Relaxed point defects in Ba2TiZr2O8 (Cm)

Each is one defect in a periodic cell, named by the atoms that it adds and removes. Nearby atoms may have rearranged, and its site needn't be the most stable one. Unless it was free, the lattice is the bulk crystal's, which may come from another functional.

O in place of one Zr atom (Ba18O73Ti9Zr17, charge -2), loosely relaxed in r2SCAN:
117
Lattice="6.262 10.6378 0.0195 -6.262 10.6378 -0.0195 -4.1579 0 12.244" pbc="T T T"
Zr 1.95 6.394 0.022
O 4.048 10.62 0.026
O -0.002 6.884 0.058
Ti -6.144 10.621 0.101
Ti -2.057 10.61 0.1
Ti 2.202 10.593 0.131
Ba 4.331 12.739 1.922
Ba -4.289 12.781 1.913
O -2.114 6.748 2.025
O 2.104 6.789 2.045
Ba -4.151 8.627 2.015
Ba 4.178 8.621 2.035
Ba 0.012 8.66 2.046
O -6.286 10.603 1.999
O -2.153 10.629 1.978
O 2.029 10.644 2.007
Ba -0.008 12.592 2.005
O -2.057 14.461 2.016
O 2.153 14.489 1.97
O 0.009 17.409 2.032
O -0.009 3.809 2.197
O -6.336 8.655 4.039
O -2.174 8.672 4.043
O -2.183 12.595 4.036
O 2.003 12.615 4.034
Zr -2.107 14.71 4.039
Zr 2.077 14.708 3.971
O -0.005 15.001 4.049
Zr -0.023 4.125 4.056
O -2.133 4.397 4.108
O -4.199 6.254 4.056
O -0.019 6.303 4.102
Zr -2.118 6.566 4.076
Zr 2.08 6.566 4.078
O 2.025 8.698 4.064
O -4.29 10.624 4.065
O 4.049 10.648 4.068
Ti -6.139 10.653 4.124
Ti -2.029 10.65 4.141
O -0.173 10.656 4.068
Ti 2.223 10.655 4.137
O -6.328 12.552 4.086
O -4.171 15.045 4.096
O -2.096 16.896 4.071
Zr -0.015 17.202 4.079
O -6.315 10.603 6.039
O -2.147 10.629 6.038
O 2.042 10.679 6.039
Ba -2.049 1.953 6.106
O -4.191 3.833 6.062
O -2.106 6.805 6.126
Ba -4.182 8.669 6.131
Ba 0.004 8.666 6.123
Ba -4.196 12.611 6.105
Ba -0.009 12.579 6.103
O -2.076 14.43 6.082
O -0.001 17.443 6.122
O -4.178 17.461 6.099
Ba -2.073 19.304 6.112
O -0.033 3.772 6.168
Zr -4.23 4.08 7.979
O -4.205 6.25 8.113
O -6.363 8.667 8.133
O -2.159 8.674 8.142
O 2.011 8.68 8.11
O -8.492 10.636 8.118
O -4.326 10.636 8.144
O -0.125 10.641 8.143
O -6.365 12.572 8.133
O -2.175 12.576 8.104
Zr -6.297 14.7 8.141
Zr -2.11 14.696 8.109
O -4.196 15.007 8.115
O -0.033 15.015 8.084
O -2.113 16.878 8.137
Zr -4.201 17.18 8.14
O -2.159 4.358 8.225
O -0.035 6.241 8.164
Zr -6.294 6.565 8.152
Zr -2.122 6.563 8.184
Ti -6.188 10.647 8.248
Ti -1.979 10.637 8.249
O 2.013 12.666 8.233
Ti 2.191 10.604 8.269
O -6.331 10.633 10.112
O -2.115 10.639 10.108
O 2.049 10.563 10.1
O -2.065 14.425 10.139
O -6.246 6.78 10.181
O -2.126 6.776 10.21
Ba -8.313 8.634 10.242
Ba -4.185 12.571 10.223
O -6.222 14.419 10.165
O -4.165 17.437 10.156
O -4.503 3.952 10.255
Ba -0.016 8.6 10.278
Ba -4.152 8.677 10.263
Ba 0.019 12.551 10.28
Ba -8.454 12.727 10.315
O -4.738 4.51 11.47
O -4.251 1.735 12.132
O -6.226 4.268 12.113
O -1.987 4.38 12.197
Zr -6.115 6.501 12.225
O -6.403 8.665 12.217
O -2.05 8.724 12.226
O -8.421 10.608 12.224
O -4.332 10.61 12.238
O -6.323 12.578 12.21
O -2.168 12.589 12.2
Zr -6.269 14.725 12.204
Zr -2.13 14.716 12.151
O -4.14 14.994 12.194
O -6.246 16.906 12.211
O -2.066 16.854 12.207
Zr -4.165 17.192 12.232
O -4.232 19.256 12.21

O in place of one Zr atom (Ba18O73Ti9Zr17, charge -4), loosely relaxed in r2SCAN:
117
Lattice="6.262 10.6378 0.0195 -6.262 10.6378 -0.0195 -4.1579 0 12.244" pbc="T T T"
O 2.183 4.223 0.013
O -4.286 10.604 0
O -0.155 10.608 0.002
O 4.065 10.649 0.035
Zr -2.095 14.708 -0.003
O -0.03 7.072 0.107
Ti -6.164 10.616 0.12
Ti -2.044 10.576 0.107
Ti 2.21 10.599 0.123
Ba -4.281 12.767 1.928
Ba 4.327 12.788 1.931
O -2.085 6.67 1.974
O 2.045 6.694 1.979
Ba -4.119 8.564 1.956
Ba 4.132 8.571 1.977
Ba 0.006 8.669 2.048
O -6.299 10.585 2.013
O -2.159 10.639 2.007
O 2.042 10.646 2.022
Ba -0.012 12.567 2.029
O -0.011 17.403 2.019
O -2.037 14.447 2.059
O 2.011 14.444 2.05
O 0.018 3.796 2.226
O -4.201 6.255 4.044
Zr -2.111 6.562 4.002
Zr 2.07 6.566 4.003
O -6.352 8.646 4.042
O -2.181 8.652 4.008
O 2.039 8.672 4.027
Zr 2.062 14.704 4.043
O -2.106 16.897 4.047
Zr -0.02 4.115 4.085
O -2.134 4.384 4.111
O -0.022 6.29 4.106
Ti -6.147 10.638 4.11
O -4.296 10.609 4.071
Ti -2.029 10.647 4.125
O 4.056 10.633 4.076
O -0.176 10.658 4.083
Ti 2.234 10.658 4.114
O -6.336 12.541 4.105
O -2.194 12.59 4.065
O 2.007 12.594 4.065
Zr -2.107 14.704 4.077
O -4.17 15.039 4.121
O -0.02 15.016 4.114
Zr -0.022 17.21 4.06
O -6.32 10.592 6.036
O -2.148 10.607 6.029
O 2.041 10.66 6.025
Ba -2.057 1.947 6.13
O -4.199 3.794 6.087
O -2.102 6.819 6.093
Ba -4.177 8.673 6.125
Ba 0.012 8.672 6.092
Ba -4.183 12.585 6.124
Ba 0.002 12.584 6.128
O -2.074 14.427 6.114
O -0.011 17.441 6.116
O -4.18 17.461 6.069
Ba -2.084 19.308 6.114
O 0.001 3.743 6.169
Zr -4.191 4.099 8.07
O -2.108 4.4 8.132
O -4.196 6.276 8.109
O -0.017 6.251 8.124
Zr -6.292 6.574 8.148
Zr -2.099 6.585 8.135
O -6.364 8.663 8.136
O -2.135 8.688 8.134
O 2.004 8.685 8.104
O -8.496 10.631 8.122
O -4.337 10.639 8.149
O -0.095 10.654 8.142
O -6.368 12.571 8.138
O -2.169 12.573 8.104
O -4.192 15.022 8.11
O -0.021 15.021 8.147
O -2.111 16.878 8.119
Zr -4.195 17.2 8.106
Zr -6.287 14.699 8.154
Zr -2.109 14.696 8.156
Ti -6.194 10.647 8.261
Ti 2.185 10.606 8.302
Ti -1.939 10.654 8.273
O 2.032 12.673 8.276
O -6.325 10.634 10.116
O 2.049 10.566 10.123
O -2.098 10.653 10.114
O -4.177 17.441 10.135
O -4.182 4.028 10.2
O -6.32 6.781 10.177
O -2.045 6.795 10.178
Ba -4.179 12.567 10.247
O -6.224 14.432 10.163
O -2.125 14.422 10.158
Ba -8.302 8.612 10.268
Ba -0.025 8.608 10.3
Ba -4.161 8.663 10.259
Ba -8.44 12.731 10.357
Ba 0.118 12.735 10.384
O -4.182 5.241 11.052
Zr -5.984 6.185 12.131
Zr -2.38 6.192 12.132
O -4.233 1.746 12.179
O -6.398 4.211 12.235
O -6.409 8.736 12.209
O -2.044 8.759 12.208
O -6.292 12.585 12.218
O -2.205 12.581 12.218
Zr -2.121 14.706 12.234
O -4.186 15.017 12.211
O -6.289 16.871 12.19
O -2.083 16.866 12.199
Zr -4.185 17.162 12.199
O -4.251 19.25 12.21

O in place of one Zr atom (Ba18O73Ti9Zr17, charge -1, atomic moments summing to 0.8 μB), loosely relaxed in r2SCAN:
117
Lattice="6.262 10.6378 0.0195 -6.262 10.6378 -0.0195 -4.1579 0 12.244" pbc="T T T"
O 0.001 6.877 0.048
O 4.032 10.607 0.019
Zr -2.114 14.731 0.003
Ti -6.146 10.627 0.085
Ti -2.035 10.612 0.09
Ti 2.183 10.574 0.108
Ba -4.2 12.684 1.947
Ba 4.249 12.651 1.936
O -2.097 6.732 2.008
O 2.09 6.776 2.036
Ba -4.142 8.615 1.991
Ba 4.172 8.611 2.011
Ba 0.011 8.656 2.04
O -6.295 10.602 2.002
O -2.139 10.627 1.969
O 2.022 10.639 1.994
Ba 0.003 12.59 2.019
O -2.049 14.453 2.038
O 2.173 14.498 1.975
O 0.011 17.419 2.031
O 0.004 3.59 2.271
O -4.196 6.256 4.048
O -6.323 8.685 4.028
O -2.176 8.678 4.031
O -4.292 10.633 4.033
O 4.04 10.652 4.046
O -2.186 12.591 4.039
O 2.011 12.617 4.027
O -6.316 12.674 3.976
Zr 2.089 14.706 3.984
O -2.111 4.415 4.123
O -0.017 6.284 4.084
Zr -2.128 6.585 4.056
Zr 2.096 6.584 4.066
O 2.029 8.698 4.057
Ti -6.14 10.612 4.063
Ti -2.011 10.647 4.139
O -0.161 10.654 4.072
Ti 2.212 10.651 4.131
Zr -2.109 14.709 4.063
O -0.001 15.012 4.059
O -4.185 15.062 4.112
O -2.093 16.897 4.066
Zr -0.011 17.189 4.068
Zr -0.02 4.162 4.236
O -2.146 10.625 6.035
O -6.324 10.687 5.951
O 2.049 10.681 6.036
Ba -2.072 1.942 6.116
O -4.186 3.83 6.067
O -2.092 6.808 6.111
Ba -4.181 8.679 6.133
Ba 0.006 8.671 6.121
Ba -4.183 12.582 6.122
Ba -0.007 12.583 6.104
O -2.088 14.425 6.089
O -4.194 17.461 6.091
O -0.002 17.476 6.101
Ba -2.076 19.318 6.11
O -0.028 3.767 6.193
Zr -4.235 4.088 7.991
O -4.208 6.257 8.109
Zr -6.3 6.576 8.126
O -6.374 8.695 8.103
O -2.16 8.676 8.137
O 2.013 8.685 8.11
O -8.488 10.645 8.122
O -4.344 10.644 8.141
O -0.123 10.639 8.144
O -2.172 12.574 8.111
Zr -2.113 14.697 8.119
O -4.204 15.005 8.134
O -0.041 15.037 8.056
O -2.116 16.881 8.123
Zr -4.201 17.182 8.132
O -2.156 4.361 8.232
O -0.035 6.234 8.165
Zr -2.123 6.562 8.165
Ti -1.974 10.634 8.25
O -6.377 12.583 8.151
O 2.014 12.669 8.241
Zr -6.3 14.698 8.216
Ti 2.193 10.606 8.278
Ti -6.202 10.658 8.287
O -6.326 10.634 10.13
O -2.124 10.632 10.112
O 2.055 10.565 10.111
O -2.042 14.436 10.148
O -6.258 6.803 10.154
O -2.118 6.771 10.198
Ba -8.325 8.639 10.228
Ba -4.143 8.671 10.236
Ba -4.171 12.575 10.225
O -6.227 14.426 10.199
O -4.168 17.435 10.153
O -4.548 3.929 10.25
Ba -0.012 8.601 10.271
Ba 0.008 12.533 10.287
Ba -8.487 12.758 10.353
O -4.801 4.573 11.448
O -4.272 1.737 12.148
O -6.188 4.252 12.141
O -1.991 4.372 12.239
Zr -2.204 6.39 12.248
Zr -6.12 6.52 12.193
O -6.395 8.663 12.206
O -2.054 8.708 12.219
O -8.422 10.613 12.227
O -4.316 10.602 12.228
O -6.304 12.575 12.221
O -2.167 12.591 12.208
Zr -2.126 14.719 12.159
O -4.138 14.992 12.203
O -6.243 16.903 12.218
O -2.061 16.859 12.199
Zr -4.163 17.194 12.222
O -4.23 19.255 12.208

O in place of one Zr atom (Ba18O73Ti9Zr17, charge -3, atomic moments summing to 0.9 μB), loosely relaxed in r2SCAN:
117
Lattice="6.262 10.6378 0.0195 -6.262 10.6378 -0.0195 -4.1579 0 12.244" pbc="T T T"
O -2.249 4.288 0
O 2.182 4.301 0.033
O -4.285 10.607 -0.013
O -0.167 10.606 0.006
O 4.05 10.641 0.025
O -0.034 6.923 0.113
Ti -6.167 10.627 0.103
Ti -2.056 10.575 0.113
Ti 2.198 10.595 0.128
Ba -4.285 12.773 1.915
Ba 4.318 12.785 1.907
O -2.131 6.726 2.014
O 2.082 6.755 2.022
Ba -4.152 8.599 1.986
Ba -0.004 8.646 2.039
Ba 4.151 8.604 2.009
O -6.303 10.609 2.003
O -2.166 10.634 2.004
O 2.032 10.637 2.019
Ba -0.025 12.574 2.01
O 2.004 14.448 2.013
O -2.042 14.454 2.048
O -0.017 17.406 2.035
O 0.004 3.821 2.203
Zr -2.127 6.565 4.049
Zr 2.069 6.567 4.05
O -6.347 8.654 4.044
O -2.189 8.663 4.038
O 2.001 12.597 4.043
Zr 2.053 14.705 3.975
Zr -0.026 4.123 4.065
O -2.145 4.386 4.089
O -4.21 6.249 4.055
O -0.031 6.299 4.105
O 2.025 8.684 4.052
Ti -6.15 10.648 4.111
O -4.302 10.618 4.066
Ti -2.038 10.646 4.133
O 4.051 10.636 4.073
O -0.184 10.65 4.074
Ti 2.228 10.657 4.123
O -6.341 12.55 4.085
O -2.196 12.591 4.058
Zr -2.114 14.709 4.06
O -4.176 15.043 4.111
O -0.023 15.013 4.101
O -2.108 16.901 4.072
Zr -0.027 17.206 4.077
O -4.197 3.787 6.044
O -6.319 10.599 6.039
O -2.151 10.618 6.038
O 2.038 10.667 6.034
Ba -2.044 1.936 6.106
O -2.116 6.81 6.118
Ba -4.183 8.674 6.13
Ba 0.004 8.667 6.108
Ba -4.193 12.601 6.111
Ba -0.018 12.567 6.108
O -2.075 14.427 6.106
O -0.005 17.436 6.132
O -4.183 17.462 6.091
Ba -2.081 19.304 6.119
O -0.019 3.756 6.165
Zr -4.199 4.072 7.952
O -2.131 4.379 8.139
O -4.2 6.24 8.124
O -6.358 8.659 8.141
O -2.148 8.678 8.144
O 2.005 8.683 8.107
O -8.498 10.634 8.123
O -0.11 10.646 8.146
O -6.365 12.568 8.135
O -2.172 12.57 8.105
Zr -6.294 14.701 8.142
Zr -2.11 14.695 8.137
O -4.196 15.014 8.113
O -0.012 15.002 8.145
O -2.109 16.875 8.141
Zr -4.201 17.187 8.131
O -0.03 6.249 8.151
Zr -6.288 6.563 8.165
Zr -2.111 6.574 8.166
Ti -6.187 10.639 8.249
O -4.33 10.633 8.151
O 2.022 12.67 8.247
Ti -1.959 10.644 8.266
Ti 2.182 10.601 8.284
O -6.332 10.632 10.11
O -2.108 10.649 10.115
O 2.042 10.564 10.11
O -2.12 14.417 10.144
O -4.183 17.449 10.149
O -4.18 3.944 10.198
O -6.261 6.772 10.194
O -2.109 6.784 10.204
Ba -4.186 12.571 10.244
O -6.244 14.428 10.161
Ba -8.307 8.607 10.268
Ba -0.032 8.604 10.295
Ba -4.169 8.664 10.29
Ba -8.393 12.672 10.315
Ba 0.065 12.674 10.333
O -4.181 5.03 10.986
O -4.243 1.754 12.136
Zr -6.096 6.288 12.214
Zr -2.282 6.29 12.223
O -6.41 8.716 12.219
O -2.064 8.74 12.222
O -6.309 12.582 12.215
O -2.193 12.58 12.208
Zr -6.258 14.708 12.226
Zr -2.127 14.708 12.191
O -4.19 15.034 12.199
O -6.29 16.897 12.203
O -2.094 16.893 12.204
Zr -4.192 17.179 12.224
O -4.257 19.263 12.215

O in place of one Zr atom (Ba18O73Ti9Zr17, charge +1, atomic moments summing to 0.9 μB), loosely relaxed in r2SCAN:
117
Lattice="6.262 10.6378 0.0195 -6.262 10.6378 -0.0195 -4.1579 0 12.244" pbc="T T T"
O -2.238 4.397 0.017
Zr -2.102 14.72 0.02
Ti -0.008 21.121 0.02
O 2.19 4.375 0.077
Ti -1.924 10.597 0.073
Ti 2.174 10.601 0.081
Ba -4.126 8.625 1.944
O -6.379 10.731 1.891
Ba -4.064 12.584 1.922
Ba 4.048 12.65 1.947
O -2.091 6.806 2.003
O 2.066 6.798 2.032
Ba 0.022 8.622 2.009
Ba 4.125 8.614 2.001
O -2.1 10.627 1.95
O 2.055 10.649 1.954
Ba 0.013 12.591 2.025
O 2.002 14.483 2.016
O -0.013 17.48 2.013
O -2.026 14.44 2.052
O -0.004 2.989 2.732
O -6.346 12.753 3.928
O -4.206 6.275 4.023
Zr -2.157 6.63 4.04
O -6.337 8.7 3.983
O -2.199 8.705 4.027
O 2.043 8.718 4.043
Ti -6.17 10.545 4.009
O -4.33 10.64 3.961
O 4.041 10.667 4.04
O -2.185 12.596 4.042
Zr 2.07 14.733 3.981
O -2.102 4.441 4.06
O -0.023 6.353 4.105
Zr 2.112 6.628 4.064
Ti -1.986 10.652 4.133
O -0.138 10.651 4.068
O 2.026 12.626 4.05
Zr -2.122 14.722 4.065
O -0.019 15.039 4.091
O -4.21 15.091 4.096
O -2.101 16.914 4.053
Zr -0.021 17.186 4.052
Ti 2.203 10.66 4.167
Zr -0.025 4.296 4.335
O -6.328 10.767 5.859
O -2.146 10.636 6.021
O 2.059 10.672 6.05
Ba -2.096 1.943 6.138
O -4.177 3.857 6.068
O -2.099 6.809 6.099
Ba -4.17 8.688 6.117
Ba 0.002 8.672 6.123
Ba -4.156 12.578 6.111
Ba -0.017 12.594 6.107
O -2.084 14.443 6.091
O -4.187 17.498 6.104
O 0.002 17.495 6.083
Ba -2.073 19.331 6.136
O -0.032 3.776 6.192
Zr -4.196 4.067 7.972
O -4.196 6.233 8.114
Zr -6.275 6.571 8.132
O -6.346 8.711 8.084
O -2.156 8.674 8.13
O -4.313 10.644 8.12
O -0.13 10.648 8.138
O -6.351 12.583 8.139
O -2.16 12.588 8.109
Zr -2.115 14.722 8.123
O -4.2 15.035 8.124
O -2.102 16.895 8.124
Zr -4.192 17.212 8.142
O -2.13 4.354 8.202
O -0.023 6.24 8.162
Zr -2.116 6.56 8.153
O 2.006 8.719 8.152
Ti -1.984 10.634 8.241
O -8.502 10.657 8.154
O 2.01 12.642 8.183
Zr -6.278 14.717 8.242
O -0.002 15.011 8.169
Ti -6.15 10.649 8.288
Ti 2.173 10.629 8.3
O -6.279 10.637 10.125
O -2.117 10.643 10.107
O -2.124 14.459 10.141
O -6.251 6.804 10.15
O -2.098 6.769 10.187
Ba -8.294 8.607 10.213
Ba -4.137 8.615 10.242
Ba -0.049 8.592 10.229
O 2.001 10.68 10.184
Ba -8.283 12.598 10.23
Ba -4.137 12.594 10.219
Ba -0.082 12.622 10.19
O -6.229 14.436 10.199
O -4.182 17.49 10.173
O -4.184 3.732 10.37
O -4.182 3.618 11.711
O -4.247 2.31 12.131
Zr -6.172 6.405 12.211
Zr -2.186 6.382 12.235
O -4.179 6.701 12.228
O -6.384 8.742 12.184
O -2.027 8.733 12.204
O -4.228 10.597 12.219
O -8.588 10.689 12.171
O -0.046 10.703 12.2
O -6.27 12.571 12.196
O -2.151 12.603 12.191
Zr -2.097 14.736 12.178
O -4.18 15.049 12.213
O -6.257 16.913 12.217
O -2.109 16.937 12.199
Zr -4.184 17.135 12.221
O -4.237 19.32 12.217

O in place of one Ti atom (Ba18O73Ti8Zr18, charge -2), loosely relaxed in r2SCAN:
117
Lattice="6.262 10.6378 0.0195 -6.262 10.6378 -0.0195 -4.1579 0 12.244" pbc="T T T"
O 1.984 8.648 0.01
O -2.042 8.655 0.002
O -2.105 16.915 0.008
O 2.061 16.92 0.008
Zr -0.023 17.137 0.043
Ti -2.033 10.644 0.115
Ti 2.019 10.645 0.122
O -0.098 19.354 0.093
O -5.979 10.075 0.709
Ba -4.276 12.524 1.912
Ba 4.223 12.551 1.913
O -0.01 3.925 2.04
O -2.116 6.793 2.033
O 2.045 6.765 2.047
Ba -4.13 8.648 2.041
Ba 4.057 8.615 2.04
O -6.578 10.44 1.977
O -2.07 10.64 2.022
O 1.98 10.634 2.041
Ba -0.017 12.63 2.041
O -2.162 14.454 2.004
O 2.089 14.468 2.007
O -0.015 17.459 2.044
Ba -0.013 8.636 2.05
O -6.358 12.547 3.938
Zr -0.034 4.048 4.038
O -2.168 8.67 4.042
O -4.352 10.61 4.005
O -2.179 12.586 4.04
O 2.033 12.592 4.047
Zr -2.136 14.69 4.038
Zr 2.067 14.704 4.041
O -0.036 14.999 4.03
O -2.116 4.375 4.072
O -0.034 6.24 4.093
O -4.206 6.255 4.052
Zr -2.109 6.545 4.082
Zr 2.044 6.539 4.103
O -6.347 8.646 4.085
O 2.025 8.656 4.067
Ti -1.972 10.638 4.136
O -0.128 10.637 4.095
Ti 2.194 10.644 4.126
O 4.057 10.615 4.07
O -4.212 15.001 4.072
O -2.124 16.88 4.054
Zr -0.036 17.18 4.096
Ti -6.194 10.587 4.194
O -6.303 10.645 6.016
O -2.162 10.631 6.01
O 2.034 10.639 6.005
Ba -2.088 1.994 6.108
O -4.2 3.841 6.053
O -0.005 3.775 6.097
O -2.094 6.818 6.106
Ba -4.159 8.64 6.137
Ba 0.002 8.662 6.135
Ba -4.161 12.609 6.102
Ba 0 12.628 6.124
O -2.103 14.469 6.086
O -4.188 17.408 6.121
O -0.03 17.422 6.118
Ba -2.099 19.27 6.136
Zr -4.192 4.092 8.116
O -2.102 4.405 8.103
O -4.195 6.289 8.139
O -6.336 8.682 8.09
O -2.148 8.683 8.107
O 2.035 8.662 8.073
O -8.423 10.639 8.059
O -4.291 10.635 8.067
O -0.148 10.651 8.09
O -6.321 12.592 8.101
O -2.174 12.603 8.087
O 2.046 12.625 8.073
Zr -6.285 14.698 8.125
Zr -2.102 14.706 8.14
O -0.022 15.041 8.125
O -0.009 6.253 8.159
Zr -6.293 6.579 8.162
Zr -2.092 6.58 8.17
Ti -6.156 10.645 8.233
Ti -2.006 10.65 8.223
Ti 2.218 10.646 8.163
O -4.195 15.031 8.166
O -2.12 16.897 8.166
Zr -4.196 17.229 8.189
O 2.045 10.632 9.924
O -4.184 3.883 10.123
O -6.205 10.629 10.062
O -2.168 10.644 10.064
O -2.055 6.84 10.188
O -6.31 6.853 10.18
Ba -4.162 8.678 10.212
Ba -4.165 12.599 10.197
O -2.075 14.45 10.173
O -6.291 14.455 10.16
Ba -8.374 8.789 10.267
Ba 0.035 8.798 10.294
Ba -8.424 12.541 10.254
Ba 0.11 12.518 10.3
O -4.186 17.582 10.261
O -7.965 10.703 12.118
O -4.166 2.161 12.236
Zr -4.176 4.088 12.202
O -6.276 4.402 12.199
O -2.079 4.398 12.202
O -4.181 6.348 12.202
Zr -6.255 6.578 12.221
Zr -2.103 6.573 12.232
O -4.173 10.625 12.197
O -0.354 10.648 12.201
O -6.126 12.644 12.223
O -2.204 12.635 12.234
Zr -6.283 14.702 12.2
Zr -2.069 14.709 12.208
O -4.177 15.057 12.221

O in place of one Ti atom (Ba18O73Ti8Zr18, charge -4), loosely relaxed in r2SCAN:
117
Lattice="6.262 10.6378 0.0195 -6.262 10.6378 -0.0195 -4.1579 0 12.244" pbc="T T T"
Ti -2.085 10.637 0.091
Ti 2.037 10.638 0.117
Ba -4.191 8.615 1.91
Ba 4.169 8.589 1.911
Ba -4.194 12.653 1.91
Ba 4.167 12.691 1.912
O -0.015 3.945 2.03
O -2.092 6.769 1.991
O 2.057 6.782 1.992
Ba -0.028 8.661 2.024
O -2.083 10.636 1.983
O 1.985 10.639 2.022
Ba -0.032 12.615 2.023
O -2.095 14.505 1.991
O 2.056 14.495 1.992
O -0.017 17.332 2.031
O -5.713 10.632 2.061
O -7.086 10.644 2.48
Zr -0.011 4.072 4.045
O -2.11 4.355 4.033
O -4.19 6.246 4.037
Zr -2.111 6.554 4.035
Zr 2.059 6.575 4.041
O -6.209 8.653 4.034
O -2.137 8.651 4.026
O 1.969 8.663 4.036
O -6.202 12.624 4.033
O -2.139 12.622 4.026
O 1.968 12.615 4.036
Zr -2.112 14.718 4.034
Zr 2.058 14.704 4.04
O -4.191 15.032 4.037
O -2.109 16.918 4.033
Zr -0.011 17.202 4.046
O -0.027 6.263 4.067
Ti -6.06 10.637 4.106
Ti -2.047 10.637 4.14
O -0.155 10.638 4.052
Ti 2.116 10.638 4.129
O -0.029 15.012 4.066
O -4.127 10.635 4.164
O 3.904 10.64 4.271
O -4.178 3.852 6.047
O -6.264 10.638 6.013
O -2.094 10.637 6.034
O 1.899 10.639 6.044
O -4.178 17.424 6.047
Ba -2.08 1.979 6.078
O -0.023 3.835 6.098
O -2.103 6.797 6.076
Ba -4.165 8.651 6.108
Ba -0.009 8.662 6.101
Ba -4.164 12.622 6.107
Ba -0.012 12.615 6.102
O -2.104 14.477 6.075
O -0.024 17.44 6.098
Ba -2.082 19.298 6.078
O -8.446 10.638 8.006
Zr -4.191 4.083 8.105
O -2.109 4.407 8.102
O -0.017 6.245 8.101
O -4.196 6.286 8.119
Zr -6.296 6.577 8.121
Zr -2.096 6.579 8.131
O 2.045 8.645 8.065
O -6.335 8.677 8.069
O -2.155 8.679 8.08
O -4.291 10.637 8.072
O -0.135 10.638 8.121
Ti 2.196 10.638 8.116
O -6.333 12.598 8.069
O -2.157 12.596 8.08
O 2.046 12.632 8.064
Zr -6.296 14.697 8.12
Zr -2.095 14.695 8.13
O -4.196 14.991 8.118
O -0.016 15.03 8.101
O -2.109 16.868 8.101
Zr -4.191 17.194 8.105
Ti -6.161 10.637 8.166
Ti -1.984 10.638 8.214
O 2.046 10.639 9.897
O -6.247 10.637 10.021
O -4.177 3.889 10.112
O -6.314 6.84 10.144
O -2.164 10.638 10.057
O -6.314 14.436 10.144
O -2.054 14.435 10.149
O -4.178 17.385 10.112
O -2.053 6.841 10.15
Ba -4.173 8.689 10.193
Ba -4.174 12.586 10.195
Ba -8.442 8.773 10.259
Ba 0.114 8.771 10.298
Ba -8.439 12.502 10.256
Ba 0.113 12.507 10.296
O -8.027 10.638 12.138
O -4.198 2.163 12.215
Zr -4.173 4.084 12.19
O -6.275 4.386 12.19
O -2.082 4.387 12.2
O -4.179 6.338 12.15
Zr -6.257 6.564 12.179
Zr -2.102 6.568 12.186
O -6.191 8.643 12.206
O -2.167 8.647 12.219
O -4.179 10.637 12.175
O -0.334 10.64 12.189
O -6.192 12.63 12.205
O -2.167 12.63 12.22
Zr -6.256 14.709 12.179
Zr -2.103 14.71 12.184
O -4.179 14.938 12.15
O -6.275 16.888 12.19
O -2.082 16.89 12.201
Zr -4.173 17.193 12.191
O -4.2 19.113 12.213

O in place of one Ti atom (Ba18O73Ti8Zr18, charge -1, atomic moments summing to 0.9 μB), loosely relaxed in r2SCAN:
117
Lattice="6.262 10.6378 0.0195 -6.262 10.6378 -0.0195 -4.1579 0 12.244" pbc="T T T"
O -0.032 2.144 0.023
O -2.038 8.645 -0.003
O -2.105 16.912 -0.002
Zr -0.02 17.055 0.014
O -0.053 19.501 0.011
Ti -2.059 10.634 0.137
Ti 2.011 10.634 0.126
O 0.021 20.828 0.382
O -6.332 10.363 1.699
Ba 4.205 12.569 1.949
O -2.11 6.792 2.031
O 2.061 6.777 2.046
Ba -0.01 8.639 2.05
Ba 4.048 8.614 2.049
Ba -4.101 8.652 2.047
O -2.056 10.639 2.044
O 1.971 10.633 2.045
Ba -4.241 12.55 1.962
Ba -0.013 12.623 2.039
O -2.136 14.454 2.012
O 2.097 14.456 2.015
O -0.017 17.529 1.986
O -0.012 3.918 2.058
O -6.377 12.534 3.932
O -4.206 6.271 4.036
O -6.388 8.699 4.028
O -2.164 8.677 4.045
O -4.388 10.622 4.018
O 4.084 10.626 4.031
O -2.167 12.589 4.046
O 2.036 12.596 4.046
Zr -2.121 14.701 4.049
O -0.029 15.036 4.018
O -2.116 16.891 4.041
Zr -0.031 4.062 4.055
O -2.117 4.384 4.08
O -0.027 6.243 4.093
Zr 2.05 6.543 4.098
Zr -2.107 6.551 4.077
O 2.036 8.66 4.065
O -0.115 10.639 4.106
Ti 2.195 10.648 4.127
Zr 2.064 14.717 4.056
O -4.201 15.005 4.075
Zr -0.031 17.211 4.069
Ti -1.958 10.641 4.15
Ti -6.225 10.617 4.286
O -2.158 10.633 6.024
O 2.059 10.637 5.996
Ba -2.11 2.012 6.13
O -4.204 3.844 6.061
O 0.001 3.759 6.104
O -2.092 6.82 6.105
Ba -4.141 8.646 6.136
Ba 0.008 8.658 6.134
O -6.31 10.653 6.071
Ba -4.14 12.624 6.117
Ba 0.008 12.623 6.135
O -2.091 14.471 6.094
O -4.182 17.401 6.122
O -0.023 17.46 6.083
Ba -2.115 19.266 6.143
Zr -4.195 4.086 8.134
O -2.103 4.398 8.11
O -4.194 6.285 8.132
Zr -6.284 6.583 8.145
O -6.332 8.685 8.102
O -2.144 8.683 8.117
O 2.025 8.658 8.079
O -8.426 10.637 8.078
O -4.296 10.639 8.101
O -0.145 10.645 8.101
O -6.325 12.59 8.125
O -2.164 12.604 8.103
O 2.038 12.619 8.084
Zr -6.285 14.696 8.136
Zr -2.099 14.713 8.149
O -0.022 15.045 8.13
O -0.009 6.252 8.171
Zr -2.097 6.57 8.162
Ti 2.214 10.641 8.178
Ti -2.002 10.651 8.232
O -4.193 15.029 8.172
O -2.115 16.903 8.165
Zr -4.195 17.223 8.178
Ti -6.163 10.65 8.266
O 2.043 10.619 9.938
O -4.177 3.865 10.139
O -6.234 10.633 10.099
O -2.158 10.644 10.08
O -6.294 6.833 10.168
O -2.063 6.829 10.186
Ba -8.333 8.747 10.233
Ba -4.161 8.668 10.214
Ba -0.004 8.755 10.245
Ba -4.162 12.604 10.209
O -6.285 14.449 10.171
O -2.073 14.446 10.182
Ba -8.43 12.51 10.285
Ba 0.106 12.509 10.298
O -4.183 17.585 10.276
Zr -4.177 4.078 12.22
O -6.271 4.388 12.206
O -2.084 4.389 12.217
O -4.181 6.337 12.209
Zr -6.245 6.572 12.219
Zr -2.113 6.568 12.23
O -2.193 8.646 12.248
O -8.026 10.62 12.221
O -4.2 10.636 12.206
O -0.353 10.614 12.235
O -6.198 12.627 12.227
O -2.187 12.623 12.233
Zr -6.311 14.688 12.211
Zr -2.043 14.69 12.217
O -4.178 15.028 12.224
O -2.095 16.906 12.243
